Relaxed crystal structures

TiSn2O4 (P42/mbc), relaxed in PBEsol:
{"group": "P4_2/mbc", "cell": {"a": 8.476, "c": 5.91}, "sites": [["Ti", "4d", 0, 0.5, 0.25], ["Sn", "8h", 0.1463, 0.1612, 0], ["O", "8g", 0.3364, 0.8364, 0.25], ["O", "8h", 0.097, 0.6209, 0]]}
